Relaxed structures from a DFT study of atomic H adsorbed on Mo(110) precovered with 14.3 Si per nm²

They can include metastable forms and reference structures, such as a clean host or a free molecule. Learned potentials proposed many of the starting structures, and made any amorphous part.

A slab (HMo64Si16), relaxed in rev-vdW-DF2 with the first 32 atoms held:
81
Lattice="10.9074 0 0 -3.6358 10.2836 0 0 0 22.5" pbc="T T F"
Mo 0 0 6
Mo 2.727 0 6
Mo 5.454 0 6
Mo 8.181 0 6
Mo -0.909 2.571 6
Mo 1.818 2.571 6
Mo 4.545 2.571 6
Mo 7.272 2.571 6
Mo -1.818 5.142 6
Mo 0.909 5.142 6
Mo 3.636 5.142 6
Mo 6.363 5.142 6
Mo -2.727 7.713 6
Mo 0 7.713 6
Mo 2.727 7.713 6
Mo 5.454 7.713 6
Mo 0.909 1.285 8.226
Mo 3.636 1.285 8.226
Mo 6.363 1.285 8.226
Mo 9.089 1.285 8.226
Mo 0 3.856 8.226
Mo 2.727 3.856 8.226
Mo 5.454 3.856 8.226
Mo 8.181 3.856 8.226
Mo -0.909 6.427 8.226
Mo 1.818 6.427 8.226
Mo 4.545 6.427 8.226
Mo 7.272 6.427 8.226
Mo -1.818 8.998 8.226
Mo 0.909 8.998 8.226
Mo 3.636 8.998 8.226
Mo 6.363 8.998 8.226
Mo -0.002 0.015 10.433
Mo 7.265 2.568 10.435
Mo -1.795 5.141 10.434
Mo 6.357 5.133 10.415
Mo 0 7.696 10.448
Mo 2.732 7.732 10.446
Mo 5.447 7.714 10.412
Mo 8.181 7.697 10.434
Mo 2.723 0.002 10.469
Mo 5.441 0.002 10.467
Mo 8.175 0.011 10.474
Mo 1.818 2.571 10.486
Mo 4.528 2.576 10.494
Mo 9.994 2.562 10.461
Mo 0.921 5.131 10.458
Mo 3.642 5.143 10.456
Mo 6.37 1.266 12.628
Mo 8.136 3.873 12.565
Mo 7.297 6.424 12.613
Mo 1.839 6.458 12.629
Mo 4.621 6.454 12.642
Mo -1.824 8.986 12.639
Mo 0.88 8.985 12.638
Mo 6.358 8.999 12.557
Mo 0.917 1.27 12.678
Mo -0.034 3.842 12.727
Mo 2.72 3.853 12.699
Mo 5.451 3.857 12.725
Mo -0.93 6.421 12.719
Mo 3.617 8.98 12.729
Mo 3.649 1.276 12.826
Mo 9.108 1.282 12.761
Si 1.215 5.089 14.579
Si 5.325 0.09 14.719
Si 7.285 2.686 14.651
Si 3.945 5.055 14.663
Si 6.396 7.629 14.727
Si 7.101 10.094 14.717
Si 7.792 0.257 14.842
Si 9.249 4.175 14.832
Si 1.664 7.874 14.843
Si 2.29 0.009 14.879
Si -0.222 2.228 14.924
Si 2.184 2.434 14.851
Si 4.788 2.678 14.934
Si -0.692 7.999 14.87
Si 8.49 6.415 14.981
Si 4.052 7.488 14.998
H 1.047 5.05 16.07

A slab (HMo64Si16), relaxed in rev-vdW-DF2 with the first 32 atoms held:
81
Lattice="10.9074 0 0 -3.6358 10.2836 0 0 0 22.5" pbc="T T F"
Mo 0 0 6
Mo 2.727 0 6
Mo 5.454 0 6
Mo 8.181 0 6
Mo -0.909 2.571 6
Mo 1.818 2.571 6
Mo 4.545 2.571 6
Mo 7.272 2.571 6
Mo -1.818 5.142 6
Mo 0.909 5.142 6
Mo 3.636 5.142 6
Mo 6.363 5.142 6
Mo -2.727 7.713 6
Mo 0 7.713 6
Mo 2.727 7.713 6
Mo 5.454 7.713 6
Mo 0.909 1.285 8.226
Mo 3.636 1.285 8.226
Mo 6.363 1.285 8.226
Mo 9.089 1.285 8.226
Mo 0 3.856 8.226
Mo 2.727 3.856 8.226
Mo 5.454 3.856 8.226
Mo 8.181 3.856 8.226
Mo -0.909 6.427 8.226
Mo 1.818 6.427 8.226
Mo 4.545 6.427 8.226
Mo 7.272 6.427 8.226
Mo -1.818 8.998 8.226
Mo 0.909 8.998 8.226
Mo 3.636 8.998 8.226
Mo 6.363 8.998 8.226
Mo 0 0.02 10.433
Mo 7.273 2.57 10.441
Mo -1.793 5.136 10.439
Mo 3.647 5.145 10.444
Mo 6.362 5.136 10.422
Mo -2.716 7.705 10.446
Mo -0.006 7.691 10.445
Mo 2.734 7.726 10.438
Mo 5.444 7.712 10.402
Mo 2.725 0.006 10.486
Mo 5.437 0.008 10.463
Mo 8.17 0.013 10.461
Mo -0.904 2.565 10.481
Mo 1.828 2.563 10.489
Mo 4.546 2.573 10.482
Mo 0.913 5.131 10.457
Mo 6.347 8.99 12.533
Mo 6.367 1.258 12.62
Mo 2.73 3.884 12.635
Mo 8.136 3.874 12.574
Mo 1.851 6.435 12.632
Mo 7.294 6.425 12.613
Mo 4.618 6.467 12.65
Mo 0.906 8.94 12.612
Mo -1.825 8.98 12.637
Mo 0.896 1.279 12.715
Mo 5.433 3.859 12.73
Mo -0.924 6.417 12.722
Mo 3.617 8.991 12.71
Mo 9.104 1.277 12.766
Mo -0.011 3.839 12.752
Mo 3.627 1.277 12.884
Si 7.155 2.75 14.638
Si 5.284 0.084 14.669
Si 3.762 5.168 14.663
Si 6.358 7.602 14.718
Si 7.032 10.053 14.689
Si 2.334 0.061 14.77
Si 1.904 2.76 14.771
Si 1.19 5.169 14.762
Si -0.745 7.963 14.843
Si 7.709 0.334 14.857
Si 4.514 2.835 14.937
Si 9.237 4.152 14.861
Si 1.606 7.875 14.879
Si -0.385 2.131 14.975
Si 8.451 6.378 14.988
Si 4.016 7.592 14.991
H 2.289 0.448 16.225
